Relaxed structures from a DFT study of CHCHCHCHCC adsorbed on Cu(111)

They can include metastable forms and reference structures, such as a clean host or a free molecule. Learned potentials proposed many of the starting structures, and made any amorphous part.

A slab (C6Cu64H4), relaxed in rev-vdW-DF2 with the first 32 atoms held:
74
Lattice="10.2041 0 0 -5.102 8.837 0 0 0 25" pbc="T T F"
Cu 1.276 0.736 6
Cu 3.826 0.736 6
Cu 6.378 0.736 6
Cu 8.929 0.736 6
Cu 0 2.946 6
Cu 2.551 2.946 6
Cu 5.102 2.946 6
Cu 7.653 2.946 6
Cu -1.276 5.155 6
Cu 1.275 5.155 6
Cu 3.826 5.155 6
Cu 6.378 5.155 6
Cu -2.551 7.364 6
Cu 0 7.364 6
Cu 2.551 7.364 6
Cu 5.102 7.364 6
Cu 0 0 8.083
Cu 2.551 0 8.083
Cu 5.102 0 8.083
Cu 7.653 0 8.083
Cu -1.276 2.209 8.083
Cu 1.275 2.209 8.083
Cu 3.826 2.209 8.083
Cu 6.378 2.209 8.083
Cu -2.551 4.418 8.083
Cu 0 4.418 8.083
Cu 2.551 4.418 8.083
Cu 5.102 4.418 8.083
Cu -3.827 6.628 8.083
Cu -1.276 6.628 8.083
Cu 1.276 6.628 8.083
Cu 3.826 6.628 8.083
Cu 2.519 1.514 10.136
Cu 5.08 1.478 10.136
Cu 1.245 3.708 10.147
Cu 3.794 3.714 10.144
Cu -2.575 5.914 10.134
Cu -3.854 8.113 10.136
Cu -1.307 8.114 10.13
Cu -0.036 1.488 10.152
Cu 7.626 1.49 10.163
Cu -1.321 3.694 10.174
Cu 6.376 3.683 10.17
Cu 0.001 5.883 10.171
Cu 2.519 5.903 10.194
Cu 5.047 5.888 10.165
Cu 1.255 8.108 10.154
Cu 3.788 8.124 10.16
Cu 1.26 0.76 12.184
Cu 3.754 0.757 12.181
Cu 6.249 0.767 12.204
Cu 8.969 0.795 12.226
Cu -0.039 2.985 12.174
Cu 2.509 2.956 12.21
Cu 5.056 2.964 12.164
Cu -1.336 5.192 12.199
Cu 6.363 5.185 12.184
Cu -2.594 7.391 12.21
Cu -0.087 7.374 12.165
Cu 2.497 7.382 12.209
Cu 5.097 7.391 12.166
Cu 3.836 5.137 12.306
Cu 7.614 3.01 12.379
Cu 1.186 5.165 12.358
C 7.593 1.575 13.659
C 2.381 4.677 13.857
C 7.551 0.344 14.001
H 2.341 3.675 14.327
C 3.45 6.931 14.301
C 2.334 7.803 14.311
H 4.441 7.386 14.448
C 3.343 5.491 14.461
H 1.37 7.422 14.663
H 4.063 5.048 15.165

A slab (C6Cu64H4), relaxed in rev-vdW-DF2 with the first 32 atoms held:
74
Lattice="10.2041 0 0 -5.102 8.837 0 0 0 25" pbc="T T F"
Cu 1.276 0.736 6
Cu 3.826 0.736 6
Cu 6.378 0.736 6
Cu 8.929 0.736 6
Cu 0 2.946 6
Cu 2.551 2.946 6
Cu 5.102 2.946 6
Cu 7.653 2.946 6
Cu -1.276 5.155 6
Cu 1.275 5.155 6
Cu 3.826 5.155 6
Cu 6.378 5.155 6
Cu -2.551 7.364 6
Cu 0 7.364 6
Cu 2.551 7.364 6
Cu 5.102 7.364 6
Cu 0 0 8.083
Cu 2.551 0 8.083
Cu 5.102 0 8.083
Cu 7.653 0 8.083
Cu -1.276 2.209 8.083
Cu 1.275 2.209 8.083
Cu 3.826 2.209 8.083
Cu 6.378 2.209 8.083
Cu -2.551 4.418 8.083
Cu 0 4.418 8.083
Cu 2.551 4.418 8.083
Cu 5.102 4.418 8.083
Cu -3.827 6.628 8.083
Cu -1.276 6.628 8.083
Cu 1.276 6.628 8.083
Cu 3.826 6.628 8.083
Cu 2.51 1.487 10.14
Cu 5.083 1.481 10.147
Cu 7.623 1.475 10.148
Cu 3.788 3.692 10.145
Cu 6.354 3.707 10.125
Cu -2.583 5.908 10.127
Cu 5.079 5.911 10.125
Cu -0.021 1.483 10.153
Cu -1.285 3.689 10.154
Cu 1.242 3.704 10.157
Cu -0.015 5.919 10.175
Cu 2.514 5.921 10.181
Cu -1.286 8.1 10.17
Cu 1.246 8.103 10.178
Cu 3.782 8.1 10.17
Cu -3.862 8.151 10.174
Cu 8.881 0.747 12.171
Cu 3.787 0.767 12.167
Cu 6.332 0.777 12.217
Cu -0.134 2.944 12.237
Cu 2.598 2.977 12.188
Cu 5.092 2.973 12.187
Cu 7.582 2.967 12.187
Cu -1.358 5.177 12.164
Cu 1.232 5.189 12.216
Cu 3.829 5.195 12.163
Cu 6.336 5.173 12.206
Cu -2.611 7.37 12.187
Cu 5.07 7.365 12.194
Cu -0.087 7.436 12.327
Cu 1.229 0.692 12.358
Cu 2.544 7.411 12.352
C 1.265 2.134 13.621
C 1.38 7.867 13.885
C 1.308 3.357 13.991
C 1.429 4.728 14.326
C 0.321 5.606 14.302
H 6.527 0.029 14.358
H -0.673 5.155 14.43
C 0.435 7.045 14.493
H 2.395 5.1 14.683
H -0.266 7.473 15.225

A slab (C6Cu64H4), relaxed in rev-vdW-DF2 with the first 32 atoms held:
74
Lattice="10.2041 0 0 -5.102 8.837 0 0 0 25" pbc="T T F"
Cu 1.276 0.736 6
Cu 3.826 0.736 6
Cu 6.378 0.736 6
Cu 8.929 0.736 6
Cu 0 2.946 6
Cu 2.551 2.946 6
Cu 5.102 2.946 6
Cu 7.653 2.946 6
Cu -1.276 5.155 6
Cu 1.275 5.155 6
Cu 3.826 5.155 6
Cu 6.378 5.155 6
Cu -2.551 7.364 6
Cu 0 7.364 6
Cu 2.551 7.364 6
Cu 5.102 7.364 6
Cu 0 0 8.083
Cu 2.551 0 8.083
Cu 5.102 0 8.083
Cu 7.653 0 8.083
Cu -1.276 2.209 8.083
Cu 1.275 2.209 8.083
Cu 3.826 2.209 8.083
Cu 6.378 2.209 8.083
Cu -2.551 4.418 8.083
Cu 0 4.418 8.083
Cu 2.551 4.418 8.083
Cu 5.102 4.418 8.083
Cu -3.827 6.628 8.083
Cu -1.276 6.628 8.083
Cu 1.276 6.628 8.083
Cu 3.826 6.628 8.083
Cu 2.53 1.511 10.139
Cu 5.07 1.507 10.129
Cu 6.337 3.699 10.13
Cu -2.591 5.9 10.124
Cu -0.025 5.906 10.146
Cu 5.053 5.889 10.145
Cu -3.851 8.132 10.128
Cu -1.302 8.125 10.132
Cu -0.028 1.484 10.162
Cu 7.641 1.484 10.166
Cu -1.29 3.688 10.161
Cu 1.257 3.695 10.179
Cu 3.761 3.719 10.244
Cu 2.534 5.913 10.175
Cu 1.263 8.106 10.175
Cu 3.78 8.123 10.168
Cu 5.1 7.372 12.104
Cu 1.319 0.685 12.176
Cu 3.832 0.751 12.183
Cu 6.306 0.786 12.19
Cu -0.088 3.019 12.241
Cu 5.07 2.978 12.216
Cu 7.582 2.984 12.197
Cu -1.337 5.189 12.201
Cu 1.2 5.204 12.19
Cu 6.343 5.168 12.195
Cu -2.56 7.351 12.171
Cu -0.072 7.394 12.204
Cu 8.846 0.755 12.256
Cu 2.443 7.385 12.3
Cu 2.529 2.973 12.368
Cu 3.799 5.193 12.384
C 1.286 2.201 13.63
C 2.885 6.046 13.922
C 0.304 1.472 14.018
H 5.15 7.645 13.989
C 4.188 8.174 14.183
C 9.393 0.723 14.448
H 2.083 5.471 14.417
C 3.063 7.315 14.482
H 8.601 1.232 15.008
H 2.348 7.691 15.228

A slab (C6Cu64H4), relaxed in rev-vdW-DF2 with the first 32 atoms held:
74
Lattice="10.2041 0 0 -5.102 8.837 0 0 0 25" pbc="T T F"
Cu 1.276 0.736 6
Cu 3.826 0.736 6
Cu 6.378 0.736 6
Cu 8.929 0.736 6
Cu 0 2.946 6
Cu 2.551 2.946 6
Cu 5.102 2.946 6
Cu 7.653 2.946 6
Cu -1.276 5.155 6
Cu 1.275 5.155 6
Cu 3.826 5.155 6
Cu 6.378 5.155 6
Cu -2.551 7.364 6
Cu 0 7.364 6
Cu 2.551 7.364 6
Cu 5.102 7.364 6
Cu 0 0 8.083
Cu 2.551 0 8.083
Cu 5.102 0 8.083
Cu 7.653 0 8.083
Cu -1.276 2.209 8.083
Cu 1.275 2.209 8.083
Cu 3.826 2.209 8.083
Cu 6.378 2.209 8.083
Cu -2.551 4.418 8.083
Cu 0 4.418 8.083
Cu 2.551 4.418 8.083
Cu 5.102 4.418 8.083
Cu -3.827 6.628 8.083
Cu -1.276 6.628 8.083
Cu 1.276 6.628 8.083
Cu 3.826 6.628 8.083
Cu -0.033 1.488 10.144
Cu 5.077 1.486 10.146
Cu 1.247 3.698 10.144
Cu -2.587 5.908 10.14
Cu -3.856 8.115 10.134
Cu -1.3 8.115 10.142
Cu 1.257 8.116 10.137
Cu 3.801 8.108 10.129
Cu 2.519 1.514 10.178
Cu 7.619 1.509 10.174
Cu -1.304 3.691 10.153
Cu 3.783 3.7 10.163
Cu 6.354 3.706 10.166
Cu -0.015 5.893 10.17
Cu 2.522 5.903 10.158
Cu 5.102 5.887 10.18
Cu 1.231 0.726 12.197
Cu 6.326 0.745 12.206
Cu 8.872 0.712 12.188
Cu 3.788 0.76 12.218
Cu -0.076 2.896 12.189
Cu 5.026 2.942 12.173
Cu -1.312 5.226 12.151
Cu 3.831 5.194 12.204
Cu -2.589 7.432 12.181
Cu -0.027 7.405 12.19
Cu 2.518 7.388 12.199
Cu 5.069 7.387 12.209
Cu 7.602 2.931 12.276
Cu 2.506 2.975 12.336
Cu 1.289 5.202 12.285
Cu 6.35 5.184 12.374
C 1.153 3.7 13.616
C 7.624 4.46 13.734
H -1.639 5.01 14.02
C 0.321 3.447 14.54
C 7.401 3.472 14.697
H 6.405 3.022 14.775
C -0.476 3.121 15.634
C 8.349 3.059 15.691
H 0.074 2.799 16.526
H 7.931 2.599 16.591

A slab (C6Cu64H4), relaxed in rev-vdW-DF2 with the first 32 atoms held:
74
Lattice="10.2041 0 0 -5.102 8.837 0 0 0 25" pbc="T T F"
Cu 1.276 0.736 6
Cu 3.826 0.736 6
Cu 6.378 0.736 6
Cu 8.929 0.736 6
Cu 0 2.946 6
Cu 2.551 2.946 6
Cu 5.102 2.946 6
Cu 7.653 2.946 6
Cu -1.276 5.155 6
Cu 1.275 5.155 6
Cu 3.826 5.155 6
Cu 6.378 5.155 6
Cu -2.551 7.364 6
Cu 0 7.364 6
Cu 2.551 7.364 6
Cu 5.102 7.364 6
Cu 0 0 8.083
Cu 2.551 0 8.083
Cu 5.102 0 8.083
Cu 7.653 0 8.083
Cu -1.276 2.209 8.083
Cu 1.275 2.209 8.083
Cu 3.826 2.209 8.083
Cu 6.378 2.209 8.083
Cu -2.551 4.418 8.083
Cu 0 4.418 8.083
Cu 2.551 4.418 8.083
Cu 5.102 4.418 8.083
Cu -3.827 6.628 8.083
Cu -1.276 6.628 8.083
Cu 1.276 6.628 8.083
Cu 3.826 6.628 8.083
Cu -0.045 1.486 10.139
Cu -1.315 3.681 10.134
Cu 1.248 3.7 10.11
Cu 3.798 3.702 10.127
Cu 6.357 3.689 10.149
Cu -2.576 5.914 10.142
Cu -0.025 5.924 10.138
Cu 5.073 5.915 10.132
Cu -3.845 8.127 10.138
Cu -1.292 8.129 10.148
Cu 2.551 1.489 10.161
Cu 5.091 1.472 10.208
Cu 7.609 1.466 10.192
Cu 2.524 5.942 10.164
Cu 1.265 8.138 10.222
Cu 3.782 8.131 10.202
Cu 1.24 0.769 12.171
Cu -0.009 2.999 12.166
Cu 2.495 2.998 12.192
Cu 5.024 3.041 12.189
Cu 7.614 2.996 12.21
Cu 1.243 5.147 12.162
Cu -1.33 5.153 12.167
Cu 3.81 5.166 12.189
Cu 6.343 5.189 12.201
Cu -0.071 7.299 12.18
Cu -2.603 7.375 12.196
Cu 5.108 7.374 12.187
Cu 3.705 0.817 12.313
Cu 8.97 0.788 12.274
Cu 2.574 7.317 12.333
Cu 6.334 0.91 12.479
C -0.392 8.779 13.664
C 7.763 1.586 13.795
C 0.676 8.169 14.012
H 7.943 2.592 14.231
C 1.822 7.455 14.435
C 8.489 0.608 14.478
C 3.1 8.027 14.538
H 1.676 6.439 14.816
H 3.878 7.389 14.965
H 9.28 0.923 15.174
